Relaxed point defects in SrCa3Se4 (R-3m)

Each is one defect in a periodic cell, named by the atoms that it adds and removes. Nearby atoms may have rearranged, and its site needn't be the most stable one. Unless it was free, the lattice is the bulk crystal's, which may come from another functional.

Sr in place of one Se atom (Ca42Se55Sr15, charge +2), loosely relaxed in r2SCAN+rVV10:
112
Lattice="-2.1182 -11.0063 0 -10.5908 -3.6688 0 -2.1182 -1.2229 -27.6967" pbc="T T T"
Se -12.71 -12.23 -27.668
Se -8.466 -12.224 -27.669
Se -10.588 -8.559 -27.667
Se -6.356 -8.559 -27.669
Se -8.473 -4.892 -27.669
Se -4.244 -4.888 -27.671
Se -2.117 -1.232 -27.667
Sr -12.709 -14.675 -25.795
Sr -10.59 -11.007 -25.797
Sr -6.352 -11.004 -25.796
Sr -12.71 -7.342 -25.795
Sr -8.472 -7.337 -25.793
Sr -4.236 -7.335 -25.797
Sr -6.358 -3.666 -25.796
Se -10.592 -13.451 -23.954
Se -12.708 -9.784 -23.953
Se -8.472 -9.784 -23.955
Se -4.236 -9.781 -23.955
Se -10.591 -6.115 -23.955
Se -6.355 -6.113 -23.955
Se -4.236 -2.444 -23.955
Ca -12.708 -12.229 -22.287
Ca -8.473 -12.229 -22.286
Ca -10.589 -8.56 -22.286
Ca -6.355 -8.56 -22.287
Ca -8.473 -4.891 -22.287
Ca -4.238 -4.891 -22.287
Ca -2.117 -1.222 -22.287
Se -12.709 -14.674 -20.596
Se -10.592 -11.006 -20.595
Se -6.353 -11.006 -20.596
Se -8.471 -7.337 -20.594
Se -4.235 -7.337 -20.597
Se -6.356 -3.668 -20.595
Se -2.118 -3.67 -20.597
Ca -10.592 -13.451 -18.945
Ca -12.71 -9.783 -18.944
Ca -8.472 -9.784 -18.946
Ca -4.236 -9.782 -18.946
Ca -10.592 -6.116 -18.948
Ca -6.352 -6.115 -18.947
Ca -4.237 -2.446 -18.947
Se -12.708 -12.231 -17.228
Se -8.473 -12.228 -17.228
Se -10.591 -8.562 -17.229
Se -6.35 -8.56 -17.23
Se -8.475 -4.897 -17.232
Se -4.238 -4.887 -17.229
Se -2.117 -1.223 -17.231
Ca -12.705 -14.684 -15.607
Ca -10.591 -11.007 -15.601
Ca -6.348 -11.002 -15.608
Ca -8.472 -7.347 -15.607
Ca -4.227 -7.332 -15.608
Ca -6.364 -3.665 -15.608
Ca -2.125 -3.667 -15.607
Se -10.609 -13.461 -13.856
Se -8.456 -9.798 -13.86
Se -4.191 -9.796 -13.858
Se -10.622 -6.148 -13.855
Se -6.352 -6.116 -13.899
Se -2.115 -6.095 -13.857
Se -4.248 -2.404 -13.857
Ca -6.279 -8.581 -12.315
Ca -8.522 -4.948 -12.315
Ca -4.257 -4.822 -12.31
Ca -12.679 -12.201 -12.232
Ca -8.51 -12.218 -12.232
Ca -10.579 -8.602 -12.234
Ca -2.118 -1.223 -12.221
Se -8.288 -7.489 -10.609
Se -4.202 -7.115 -10.603
Se -6.565 -3.753 -10.609
Se -10.591 -11.007 -10.469
Se -12.815 -14.727 -10.339
Se -6.256 -11.078 -10.339
Se -2.103 -3.551 -10.341
Ca -4.247 -9.228 -8.935
Ca -10.092 -6.406 -8.949
Ca -4.733 -2.714 -8.937
Ca -10.682 -13.439 -8.764
Ca -8.436 -9.87 -8.757
Ca -6.353 -6.109 -8.782
Ca -2.068 -6.043 -8.76
Sr -2.094 -1.249 -8.175
Se -8.488 -12.265 -7.078
Se -10.569 -8.551 -7.081
Se -6.356 -8.549 -7.095
Se -2.146 -8.548 -7.084
Se -8.483 -4.883 -7.1
Se -4.233 -4.873 -7.093
Ca -10.592 -11.01 -5.341
Ca -8.479 -7.314 -5.329
Ca -4.255 -7.347 -5.327
Ca -6.341 -3.677 -5.326
Ca -12.649 -14.632 -5.238
Ca -6.412 -10.974 -5.25
Ca -2.112 -3.744 -5.232
Se -10.565 -13.439 -3.685
Se -8.497 -9.768 -3.696
Se -4.241 -9.778 -3.695
Se -10.588 -6.111 -3.69
Se -6.357 -6.113 -3.702
Se -2.123 -6.147 -3.686
Se -4.238 -2.449 -3.698
Sr -8.465 -12.224 -1.774
Sr -10.595 -8.558 -1.773
Sr -6.356 -8.555 -1.786
Sr -2.12 -8.57 -1.772
Sr -8.468 -4.896 -1.782
Sr -4.244 -4.893 -1.784
Sr -2.12 -1.221 -1.795

Sr in place of one Se atom (Ca42Se55Sr15, charge +4), loosely relaxed in r2SCAN+rVV10:
112
Lattice="-2.1182 -11.0063 0 -10.5908 -3.6688 0 -2.1182 -1.2229 -27.6967" pbc="T T T"
Sr -8.481 -7.355 -25.951
Sr -4.217 -7.339 -25.953
Sr -6.36 -3.652 -25.951
Sr -12.706 -14.696 -25.944
Sr -10.587 -11.008 -25.932
Sr -6.339 -11 -25.944
Sr -12.722 -7.329 -25.942
Se -6.352 -6.114 -24.053
Se -10.626 -13.472 -23.971
Se -8.436 -9.81 -23.972
Se -4.173 -9.801 -23.959
Se -12.705 -9.746 -23.973
Se -10.632 -6.163 -23.956
Se -4.251 -2.385 -23.956
Ca -6.261 -8.551 -22.51
Ca -8.507 -4.974 -22.507
Ca -4.286 -4.818 -22.505
Ca -12.675 -12.165 -22.403
Ca -8.545 -12.236 -22.406
Ca -10.55 -8.625 -22.405
Ca -2.115 -1.223 -22.379
Se -8.239 -7.531 -20.737
Se -4.194 -7.051 -20.734
Se -6.622 -3.778 -20.734
Se -10.59 -11.01 -20.567
Se -12.873 -14.758 -20.352
Se -2.097 -3.484 -20.352
Se -6.192 -11.115 -20.333
Ca -4.236 -9.176 -19.136
Ca -10.05 -6.426 -19.147
Ca -4.769 -2.748 -19.136
Ca -10.688 -13.443 -18.893
Ca -8.436 -9.871 -18.889
Ca -12.652 -9.708 -18.892
Ca -6.352 -6.116 -18.917
Sr -2.096 -1.245 -18.305
Se -12.77 -12.274 -17.201
Se -8.411 -12.259 -17.2
Se -6.313 -8.615 -17.22
Se -10.604 -8.485 -17.204
Se -8.554 -4.898 -17.224
Se -4.202 -4.82 -17.222
Ca -10.591 -11.007 -15.45
Ca -4.264 -7.366 -15.438
Ca -8.482 -7.303 -15.442
Ca -6.319 -3.677 -15.438
Ca -12.489 -14.54 -15.264
Ca -6.581 -10.88 -15.268
Ca -2.116 -3.927 -15.262
Se -4.244 -9.851 -13.926
Se -10.647 -6.075 -13.929
Se -4.176 -2.416 -13.928
Se -10.482 -13.397 -13.773
Se -12.717 -9.907 -13.776
Se -8.575 -9.713 -13.776
Se -6.355 -6.113 -13.846
Ca -2.119 -1.223 -12.076
Ca -12.703 -12.26 -12.006
Ca -8.449 -12.209 -12.007
Ca -10.621 -8.553 -12.007
Ca -6.358 -8.541 -12.045
Ca -8.453 -4.899 -12.044
Ca -4.251 -4.909 -12.043
Se -12.706 -14.699 -10.473
Se -6.338 -10.992 -10.472
Se -8.481 -7.332 -10.471
Se -4.239 -7.349 -10.468
Se -6.345 -3.666 -10.47
Se -2.138 -3.66 -10.474
Se -10.59 -11.007 -10.448
Ca -10.591 -13.457 -8.713
Ca -8.471 -9.781 -8.712
Ca -4.232 -9.789 -8.715
Ca -10.593 -6.119 -8.715
Ca -6.355 -6.117 -8.714
Ca -2.12 -6.115 -8.715
Ca -4.235 -2.443 -8.717
Se -12.708 -12.231 -7.1
Se -8.471 -12.23 -7.101
Se -10.593 -8.562 -7.098
Se -6.353 -8.562 -7.099
Se -8.471 -4.894 -7.1
Se -4.237 -4.892 -7.101
Se -2.118 -1.226 -7.1
Ca -12.708 -14.677 -5.401
Ca -10.589 -11.009 -5.4
Ca -6.354 -11.009 -5.401
Ca -8.474 -7.34 -5.401
Ca -4.235 -7.339 -5.4
Ca -6.353 -3.669 -5.4
Ca -2.119 -3.67 -5.399
Se -10.59 -13.455 -3.738
Se -8.471 -9.785 -3.737
Se -4.236 -9.785 -3.737
Se -10.59 -6.117 -3.736
Se -6.354 -6.117 -3.74
Se -2.117 -6.117 -3.741
Se -4.235 -2.447 -3.738
Sr -8.469 -12.232 -1.911
Sr -10.593 -8.567 -1.911
Sr -6.355 -8.558 -1.91
Sr -2.114 -8.558 -1.913
Sr -8.47 -4.896 -1.912
Sr -4.233 -4.894 -1.914
Sr -2.121 -1.225 -1.912
Se -10.58 -11.017 -0.012
Se -6.351 -10.997 -0.014
Se -8.484 -7.343 -0.013
Se -4.23 -7.338 -0.016
Se -10.59 -3.671 -0.022
Se -6.352 -3.677 -0.016
Se -2.12 -3.667 -0.015

Sr in place of one Se atom (Ca42Se55Sr15, charge +3, atomic moments summing to 0.2 μB), relaxed in r2SCAN+rVV10:
112
Lattice="-2.1182 -11.0063 0 -10.5908 -3.6688 0 -2.1182 -1.2229 -27.6967" pbc="T T T"
Se -12.708 -12.228 -27.663
Se -8.464 -12.22 -27.665
Se -10.592 -8.562 -27.667
Se -6.355 -8.56 -27.666
Se -8.473 -4.889 -27.666
Se -4.248 -4.886 -27.665
Se -2.118 -1.235 -27.665
Sr -12.71 -14.675 -25.781
Sr -10.591 -11.005 -25.78
Sr -6.349 -11.002 -25.779
Sr -12.708 -7.343 -25.779
Sr -8.474 -7.338 -25.782
Sr -4.237 -7.338 -25.782
Sr -6.36 -3.665 -25.779
Se -10.593 -13.45 -23.952
Se -12.711 -9.785 -23.951
Se -8.472 -9.783 -23.952
Se -4.234 -9.781 -23.951
Se -10.59 -6.115 -23.951
Se -6.355 -6.113 -23.952
Se -4.237 -2.445 -23.954
Ca -12.707 -12.229 -22.284
Ca -8.474 -12.229 -22.283
Ca -10.591 -8.562 -22.284
Ca -6.354 -8.561 -22.284
Ca -8.472 -4.889 -22.284
Ca -4.237 -4.89 -22.283
Ca -2.119 -1.223 -22.285
Se -12.709 -14.675 -20.597
Se -10.591 -11.006 -20.594
Se -6.354 -11.006 -20.596
Se -8.472 -7.336 -20.597
Se -4.235 -7.337 -20.598
Se -6.355 -3.669 -20.595
Se -2.117 -3.669 -20.596
Ca -10.591 -13.453 -18.957
Ca -12.71 -9.784 -18.957
Ca -8.471 -9.782 -18.957
Ca -4.234 -9.782 -18.957
Ca -10.591 -6.115 -18.957
Ca -6.352 -6.116 -18.957
Ca -4.236 -2.445 -18.959
Se -12.703 -12.232 -17.232
Se -8.472 -12.226 -17.232
Se -10.593 -8.564 -17.233
Se -6.347 -8.562 -17.232
Se -8.475 -4.898 -17.234
Se -4.238 -4.885 -17.232
Se -2.117 -1.224 -17.234
Ca -12.705 -14.684 -15.632
Ca -10.589 -11.007 -15.623
Ca -6.347 -11.002 -15.631
Ca -8.475 -7.352 -15.636
Ca -4.221 -7.332 -15.637
Ca -6.365 -3.66 -15.636
Ca -2.124 -3.667 -15.63
Se -10.617 -13.466 -13.855
Se -8.447 -9.804 -13.856
Se -4.181 -9.797 -13.853
Se -6.353 -6.116 -13.914
Se -2.114 -6.088 -13.856
Se -4.25 -2.396 -13.851
Se -10.625 -6.156 -13.85
Ca -6.269 -8.568 -12.354
Ca -8.517 -4.96 -12.35
Ca -12.677 -12.184 -12.256
Ca -8.528 -12.227 -12.258
Ca -10.565 -8.614 -12.26
Ca -4.27 -4.819 -12.347
Ca -2.117 -1.223 -12.26
Se -8.262 -7.512 -10.615
Se -4.2 -7.084 -10.61
Se -6.593 -3.767 -10.611
Se -10.591 -11.009 -10.455
Se -12.84 -14.737 -10.295
Se -6.229 -11.096 -10.279
Se -2.097 -3.526 -10.297
Ca -4.241 -9.182 -8.96
Ca -10.054 -6.425 -8.979
Ca -4.768 -2.74 -8.962
Ca -10.687 -13.44 -8.763
Ca -8.438 -9.871 -8.756
Ca -6.353 -6.114 -8.785
Ca -2.065 -6.041 -8.762
Sr -2.097 -1.247 -8.296
Se -8.451 -12.263 -7.076
Se -6.331 -8.58 -7.092
Se -2.164 -8.572 -7.078
Se -10.587 -8.513 -7.081
Se -8.52 -4.896 -7.098
Se -4.221 -4.844 -7.094
Ca -10.592 -11.006 -5.32
Ca -8.476 -7.318 -5.307
Ca -4.255 -7.345 -5.304
Ca -6.342 -3.676 -5.304
Ca -12.63 -14.62 -5.203
Ca -6.438 -10.961 -5.209
Ca -2.116 -3.769 -5.197
Se -10.558 -13.433 -3.68
Se -8.507 -9.761 -3.684
Se -4.242 -9.791 -3.709
Se -2.122 -6.157 -3.68
Se -10.599 -6.104 -3.709
Se -6.358 -6.112 -3.704
Se -4.228 -2.442 -3.711
Sr -6.354 -8.549 -1.759
Sr -8.465 -4.898 -1.756
Sr -4.248 -4.896 -1.758
Sr -2.121 -1.222 -1.768
Sr -8.465 -12.223 -1.744
Sr -10.602 -8.556 -1.744
Sr -2.119 -8.571 -1.741

Sr in place of one Se atom (Ca42Se55Sr15, charge +1, atomic moments summing to 0.3 μB), loosely relaxed in r2SCAN+rVV10:
112
Lattice="-2.1182 -11.0063 0 -10.5908 -3.6688 0 -2.1182 -1.2229 -27.6967" pbc="T T T"
Sr -12.71 -14.674 -25.83
Sr -10.592 -11.007 -25.829
Sr -6.356 -11.006 -25.824
Sr -12.706 -7.338 -25.826
Sr -8.473 -7.336 -25.829
Sr -4.235 -7.339 -25.83
Sr -6.355 -3.668 -25.828
Se -10.591 -13.451 -23.971
Se -12.71 -9.784 -23.97
Se -8.475 -9.781 -23.971
Se -4.235 -9.782 -23.97
Se -10.589 -6.113 -23.97
Se -6.354 -6.115 -23.972
Se -4.237 -2.448 -23.971
Ca -12.708 -12.229 -22.293
Ca -8.472 -12.229 -22.295
Ca -10.592 -8.56 -22.293
Ca -6.355 -8.561 -22.293
Ca -8.47 -4.89 -22.293
Ca -4.238 -4.892 -22.293
Ca -2.119 -1.223 -22.296
Se -12.71 -14.677 -20.598
Se -10.59 -11.007 -20.597
Se -6.353 -11.007 -20.596
Se -8.473 -7.338 -20.597
Se -4.237 -7.338 -20.597
Se -6.354 -3.667 -20.595
Se -2.12 -3.668 -20.597
Ca -10.593 -13.453 -18.929
Ca -12.71 -9.783 -18.931
Ca -8.472 -9.784 -18.93
Ca -4.234 -9.784 -18.93
Ca -10.592 -6.118 -18.93
Ca -6.354 -6.116 -18.93
Ca -4.237 -2.445 -18.928
Se -12.707 -12.228 -17.216
Se -8.475 -12.231 -17.215
Se -10.591 -8.565 -17.214
Se -6.35 -8.563 -17.217
Se -8.474 -4.898 -17.214
Se -4.239 -4.89 -17.215
Se -2.117 -1.225 -17.215
Ca -12.702 -14.68 -15.576
Ca -10.59 -11.009 -15.559
Ca -6.354 -11.005 -15.574
Ca -8.469 -7.351 -15.567
Ca -4.229 -7.333 -15.569
Ca -6.364 -3.67 -15.566
Ca -2.125 -3.675 -15.573
Se -6.353 -6.123 -13.864
Se -10.607 -13.46 -13.836
Se -8.456 -9.796 -13.834
Se -4.197 -9.795 -13.848
Se -10.614 -6.148 -13.842
Se -2.117 -6.106 -13.831
Se -4.248 -2.425 -13.838
Ca -8.526 -4.938 -12.258
Ca -12.685 -12.222 -12.17
Ca -8.499 -12.218 -12.187
Ca -10.586 -8.597 -12.181
Ca -6.269 -8.603 -12.238
Ca -4.253 -4.846 -12.234
Ca -2.125 -1.229 -12.228
Se -8.3 -7.467 -10.589
Se -4.201 -7.181 -10.552
Se -6.544 -3.738 -10.591
Se -12.804 -14.73 -10.363
Se -10.579 -11.011 -10.447
Se -2.117 -3.591 -10.369
Se -6.262 -11.071 -10.35
Ca -10.036 -6.359 -8.858
Ca -4.262 -9.265 -8.77
Ca -6.335 -6.101 -8.774
Ca -2.068 -6.054 -8.75
Ca -4.771 -2.696 -8.839
Ca -10.691 -13.445 -8.737
Ca -8.418 -9.86 -8.732
Sr -2.092 -1.354 -8.335
Se -10.569 -8.531 -7.079
Se -6.4 -8.472 -7.062
Se -2.125 -8.474 -7.056
Se -8.384 -4.866 -7.075
Se -4.23 -4.891 -7.078
Se -8.568 -12.257 -7.049
Ca -12.654 -14.641 -5.364
Ca -6.398 -10.981 -5.374
Ca -10.598 -10.991 -5.342
Ca -8.471 -7.305 -5.337
Ca -4.257 -7.314 -5.33
Ca -6.349 -3.672 -5.333
Ca -2.121 -3.734 -5.285
Se -4.239 -9.794 -3.753
Se -10.584 -13.443 -3.707
Se -8.484 -9.766 -3.718
Se -10.601 -6.095 -3.726
Se -6.359 -6.104 -3.692
Se -2.124 -6.131 -3.69
Se -4.227 -2.44 -3.728
Sr -8.471 -12.226 -1.835
Sr -10.587 -8.554 -1.827
Sr -6.35 -8.562 -1.837
Sr -2.124 -8.571 -1.829
Sr -8.476 -4.888 -1.826
Sr -4.243 -4.888 -1.818
Sr -2.122 -1.218 -1.841
Se -10.592 -11.006 -0.005
Se -6.353 -11.005 -0.003
Se -8.468 -7.338 -0.002
Se -4.238 -7.34 0
Se -6.357 -3.665 0.001
Se -2.117 -3.664 -0.002
Se -0.008 -0.002 0.001

Ca in place of one Se atom (Ca43Se55Sr14, charge +2), loosely relaxed in r2SCAN+rVV10:
112
Lattice="-2.1182 -11.0063 0 -10.5908 -3.6688 0 -2.1182 -1.2229 -27.6967" pbc="T T T"
Se -12.709 -12.23 -27.683
Se -8.469 -12.23 -27.677
Se -10.592 -8.562 -27.678
Se -6.353 -8.561 -27.679
Se -8.475 -4.89 -27.679
Se -4.236 -4.887 -27.678
Se -2.122 -1.225 -27.677
Sr -12.709 -14.673 -25.804
Sr -10.592 -11.006 -25.806
Sr -6.354 -11.003 -25.801
Sr -12.707 -7.341 -25.801
Sr -8.472 -7.338 -25.805
Sr -4.236 -7.337 -25.806
Sr -6.358 -3.669 -25.802
Se -10.591 -13.449 -23.958
Se -12.709 -9.785 -23.957
Se -8.474 -9.784 -23.957
Se -4.235 -9.78 -23.958
Se -10.59 -6.113 -23.957
Se -6.354 -6.114 -23.957
Se -4.237 -2.445 -23.958
Ca -12.708 -12.23 -22.289
Ca -8.474 -12.229 -22.288
Ca -10.591 -8.561 -22.289
Ca -6.355 -8.561 -22.29
Ca -8.473 -4.888 -22.29
Ca -4.236 -4.89 -22.289
Ca -2.118 -1.221 -22.29
Se -12.709 -14.675 -20.593
Se -10.591 -11.006 -20.592
Se -6.354 -11.006 -20.593
Se -8.472 -7.336 -20.594
Se -4.235 -7.338 -20.595
Se -6.355 -3.668 -20.592
Se -2.118 -3.668 -20.593
Ca -10.592 -13.451 -18.943
Ca -12.709 -9.782 -18.943
Ca -8.472 -9.784 -18.944
Ca -4.235 -9.782 -18.943
Ca -10.592 -6.116 -18.943
Ca -6.352 -6.115 -18.946
Ca -4.237 -2.444 -18.943
Se -12.706 -12.228 -17.219
Se -8.475 -12.229 -17.219
Se -10.59 -8.564 -17.22
Se -6.349 -8.559 -17.223
Se -8.473 -4.898 -17.225
Se -4.24 -4.887 -17.223
Se -2.118 -1.223 -17.223
Ca -12.703 -14.682 -15.603
Ca -10.59 -11.007 -15.587
Ca -6.351 -11 -15.602
Ca -8.47 -7.347 -15.598
Ca -4.227 -7.328 -15.599
Ca -6.366 -3.666 -15.599
Ca -2.124 -3.669 -15.602
Se -6.354 -6.115 -13.881
Se -10.613 -13.465 -13.839
Se -8.451 -9.798 -13.841
Se -4.196 -9.789 -13.848
Se -10.615 -6.146 -13.845
Se -2.116 -6.089 -13.84
Se -4.25 -2.409 -13.847
Ca -6.283 -8.571 -12.285
Ca -8.516 -4.949 -12.284
Ca -4.262 -4.825 -12.284
Ca -2.118 -1.222 -12.253
Ca -12.685 -12.196 -12.218
Ca -8.512 -12.225 -12.218
Ca -10.573 -8.598 -12.217
Se -8.316 -7.477 -10.574
Se -4.2 -7.135 -10.577
Se -6.543 -3.738 -10.578
Se -10.592 -11.008 -10.458
Se -12.83 -14.732 -10.317
Se -6.241 -11.084 -10.315
Se -2.101 -3.532 -10.315
Ca -4.239 -9.213 -8.835
Ca -10.098 -6.408 -8.837
Ca -6.355 -6.112 -8.776
Ca -4.733 -2.725 -8.831
Ca -10.684 -13.439 -8.746
Ca -8.436 -9.875 -8.739
Ca -2.062 -6.041 -8.743
Ca -2.112 -1.226 -8.513
Se -8.516 -12.267 -7.06
Se -10.549 -8.585 -7.063
Se -6.37 -8.532 -7.078
Se -2.126 -8.518 -7.065
Se -8.447 -4.883 -7.082
Se -4.248 -4.914 -7.076
Ca -12.701 -14.668 -5.326
Ca -10.591 -11.01 -5.314
Ca -6.363 -11.008 -5.327
Ca -8.468 -7.327 -5.306
Ca -4.25 -7.337 -5.305
Ca -6.352 -3.682 -5.305
Ca -2.112 -3.679 -5.326
Se -10.6 -13.461 -3.706
Se -8.463 -9.788 -3.711
Se -4.24 -9.793 -3.719
Se -10.598 -6.107 -3.715
Se -6.356 -6.115 -3.688
Se -2.122 -6.105 -3.708
Se -4.227 -2.445 -3.72
Sr -8.471 -12.231 -1.798
Sr -10.589 -8.559 -1.798
Sr -6.353 -8.563 -1.793
Sr -2.122 -8.56 -1.798
Sr -8.476 -4.896 -1.791
Sr -4.237 -4.889 -1.792
Sr -2.12 -1.224 -1.805

Ca in place of one Se atom (Ca43Se55Sr14, charge +4), loosely relaxed in r2SCAN+rVV10:
112
Lattice="-2.1182 -11.0063 0 -10.5908 -3.6688 0 -2.1182 -1.2229 -27.6967" pbc="T T T"
Sr -12.703 -14.69 -25.952
Sr -6.343 -10.994 -25.953
Sr -8.479 -7.354 -25.959
Sr -12.723 -7.335 -25.952
Sr -4.217 -7.334 -25.96
Sr -6.367 -3.655 -25.959
Sr -10.591 -11.006 -25.936
Se -10.628 -13.471 -23.969
Se -8.436 -9.809 -23.97
Se -4.177 -9.79 -23.969
Se -12.708 -9.741 -23.97
Se -10.625 -6.164 -23.965
Se -6.354 -6.116 -24.046
Se -4.259 -2.391 -23.968
Ca -6.266 -8.549 -22.496
Ca -8.504 -4.971 -22.498
Ca -4.292 -4.821 -22.496
Ca -12.681 -12.155 -22.404
Ca -8.549 -12.241 -22.401
Ca -10.543 -8.625 -22.403
Ca -2.118 -1.22 -22.447
Se -8.261 -7.52 -20.72
Se -4.195 -7.067 -20.724
Se -6.609 -3.769 -20.723
Se -10.594 -11.011 -20.564
Se -12.868 -14.749 -20.366
Se -6.203 -11.111 -20.353
Se -2.098 -3.492 -20.368
Ca -4.233 -9.148 -19.055
Ca -10.041 -6.435 -19.059
Ca -4.791 -2.76 -19.054
Ca -10.684 -13.435 -18.871
Ca -8.443 -9.876 -18.869
Ca -12.648 -9.713 -18.872
Ca -6.351 -6.117 -18.904
Ca -2.111 -1.231 -18.766
Se -8.44 -12.258 -17.177
Se -12.75 -12.244 -17.179
Se -6.335 -8.594 -17.201
Se -10.584 -8.521 -17.183
Se -8.517 -4.892 -17.205
Se -4.212 -4.854 -17.202
Ca -10.591 -11.007 -15.415
Ca -4.264 -7.358 -15.409
Ca -8.476 -7.307 -15.41
Ca -6.327 -3.683 -15.408
Ca -12.52 -14.561 -15.284
Ca -6.547 -10.901 -15.283
Ca -2.115 -3.892 -15.284
Se -4.242 -9.845 -13.904
Se -10.643 -6.08 -13.907
Se -4.181 -2.421 -13.904
Se -10.508 -13.414 -13.77
Se -12.718 -9.877 -13.771
Se -8.548 -9.729 -13.774
Se -6.354 -6.115 -13.821
Ca -2.12 -1.223 -12.061
Ca -12.705 -12.253 -12.007
Ca -8.455 -12.213 -12.007
Ca -10.613 -8.556 -12.008
Ca -6.358 -8.546 -12.035
Ca -8.458 -4.9 -12.034
Ca -4.249 -4.905 -12.033
Se -12.707 -14.693 -10.463
Se -6.341 -10.996 -10.461
Se -8.481 -7.333 -10.458
Se -4.239 -7.349 -10.457
Se -6.347 -3.665 -10.459
Se -2.133 -3.662 -10.464
Se -10.592 -11.008 -10.441
Ca -10.591 -13.456 -8.709
Ca -8.473 -9.783 -8.71
Ca -4.233 -9.79 -8.71
Ca -10.596 -6.117 -8.711
Ca -6.356 -6.117 -8.71
Ca -2.12 -6.115 -8.711
Ca -4.234 -2.443 -8.712
Se -12.71 -12.231 -7.093
Se -8.472 -12.23 -7.094
Se -10.592 -8.561 -7.091
Se -6.355 -8.563 -7.094
Se -8.473 -4.894 -7.094
Se -4.237 -4.892 -7.095
Se -2.119 -1.225 -7.091
Ca -12.709 -14.677 -5.399
Ca -10.59 -11.009 -5.4
Ca -6.355 -11.009 -5.399
Ca -8.473 -7.339 -5.399
Ca -4.237 -7.339 -5.4
Ca -6.354 -3.669 -5.4
Ca -2.119 -3.67 -5.399
Se -10.59 -13.455 -3.738
Se -8.473 -9.786 -3.738
Se -4.237 -9.784 -3.738
Se -10.592 -6.117 -3.737
Se -6.355 -6.115 -3.74
Se -2.118 -6.116 -3.74
Se -4.236 -2.448 -3.738
Sr -8.469 -12.231 -1.916
Sr -10.593 -8.564 -1.916
Sr -6.355 -8.556 -1.917
Sr -2.116 -8.56 -1.918
Sr -8.473 -4.897 -1.917
Sr -4.237 -4.894 -1.919
Sr -2.12 -1.222 -1.918
Se -10.581 -11.014 -0.017
Se -6.353 -10.994 -0.018
Se -8.482 -7.344 -0.016
Se -4.229 -7.335 -0.021
Se -10.59 -3.67 -0.023
Se -6.355 -3.678 -0.022
Se -2.125 -3.665 -0.022

Ca in place of one Se atom (Ca43Se55Sr14, charge +3, atomic moments summing to 0.2 μB), relaxed in r2SCAN+rVV10:
112
Lattice="-2.1182 -11.0063 0 -10.5908 -3.6688 0 -2.1182 -1.2229 -27.6967" pbc="T T T"
Se -12.708 -12.229 -27.674
Se -8.466 -12.226 -27.671
Se -10.593 -8.564 -27.673
Se -6.353 -8.561 -27.673
Se -8.474 -4.89 -27.672
Se -4.242 -4.887 -27.67
Se -2.12 -1.232 -27.671
Sr -12.711 -14.675 -25.787
Sr -10.592 -11.007 -25.786
Sr -6.351 -11.004 -25.783
Sr -12.708 -7.341 -25.782
Sr -8.473 -7.338 -25.787
Sr -4.236 -7.338 -25.787
Sr -6.359 -3.667 -25.783
Se -10.592 -13.451 -23.955
Se -12.71 -9.785 -23.954
Se -8.473 -9.783 -23.955
Se -4.235 -9.781 -23.953
Se -10.59 -6.114 -23.954
Se -6.354 -6.114 -23.954
Se -4.237 -2.446 -23.954
Ca -12.707 -12.229 -22.286
Ca -8.474 -12.229 -22.285
Ca -10.591 -8.562 -22.286
Ca -6.355 -8.561 -22.286
Ca -8.472 -4.889 -22.286
Ca -4.236 -4.89 -22.285
Ca -2.119 -1.222 -22.286
Se -12.709 -14.675 -20.594
Se -10.591 -11.006 -20.593
Se -6.354 -11.005 -20.593
Se -8.472 -7.336 -20.594
Se -4.235 -7.338 -20.596
Se -6.355 -3.669 -20.593
Se -2.117 -3.668 -20.593
Ca -10.591 -13.452 -18.956
Ca -12.71 -9.783 -18.955
Ca -8.472 -9.782 -18.956
Ca -4.234 -9.781 -18.955
Ca -10.591 -6.116 -18.955
Ca -6.352 -6.115 -18.956
Ca -4.237 -2.444 -18.956
Se -12.703 -12.228 -17.223
Se -8.475 -12.225 -17.224
Se -10.592 -8.566 -17.224
Se -6.347 -8.559 -17.227
Se -8.475 -4.898 -17.229
Se -4.239 -4.884 -17.226
Se -2.118 -1.223 -17.226
Ca -12.703 -14.681 -15.629
Ca -10.59 -11.006 -15.611
Ca -6.352 -10.999 -15.628
Ca -8.472 -7.352 -15.629
Ca -4.223 -7.327 -15.63
Ca -6.369 -3.662 -15.629
Ca -2.123 -3.669 -15.627
Se -6.354 -6.114 -13.896
Se -10.622 -13.468 -13.839
Se -8.444 -9.804 -13.84
Se -4.189 -9.786 -13.848
Se -10.615 -6.153 -13.846
Se -2.115 -6.081 -13.84
Se -4.256 -2.404 -13.848
Ca -6.277 -8.559 -12.324
Ca -8.51 -4.958 -12.321
Ca -4.276 -4.824 -12.323
Ca -2.118 -1.221 -12.312
Ca -12.685 -12.176 -12.245
Ca -8.53 -12.235 -12.246
Ca -10.558 -8.608 -12.246
Se -8.295 -7.494 -10.583
Se -4.2 -7.108 -10.585
Se -6.567 -3.751 -10.584
Se -10.592 -11.009 -10.45
Se -12.84 -14.735 -10.291
Se -6.233 -11.09 -10.285
Se -2.099 -3.522 -10.29
Ca -4.235 -9.176 -8.866
Ca -10.065 -6.423 -8.869
Ca -4.763 -2.744 -8.863
Ca -6.356 -6.116 -8.781
Ca -10.681 -13.436 -8.749
Ca -8.443 -9.871 -8.743
Ca -2.06 -6.047 -8.747
Ca -2.113 -1.226 -8.67
Se -8.485 -12.26 -7.058
Se -10.566 -8.559 -7.06
Se -6.355 -8.557 -7.076
Se -2.138 -8.541 -7.059
Se -8.475 -4.887 -7.08
Se -4.235 -4.892 -7.077
Ca -12.637 -14.63 -5.259
Ca -10.59 -11.008 -5.295
Ca -6.428 -10.97 -5.261
Ca -8.468 -7.323 -5.289
Ca -4.254 -7.341 -5.287
Ca -2.115 -3.757 -5.257
Ca -6.345 -3.683 -5.287
Se -10.574 -13.447 -3.684
Se -8.486 -9.771 -3.687
Se -4.24 -9.811 -3.735
Se -10.612 -6.098 -3.735
Se -6.357 -6.115 -3.687
Se -2.122 -6.137 -3.685
Se -4.212 -2.436 -3.737
Sr -8.465 -12.229 -1.755
Sr -10.599 -8.556 -1.757
Sr -6.35 -8.558 -1.761
Sr -2.121 -8.57 -1.754
Sr -8.472 -4.898 -1.759
Sr -4.242 -4.89 -1.761
Sr -2.119 -1.224 -1.773
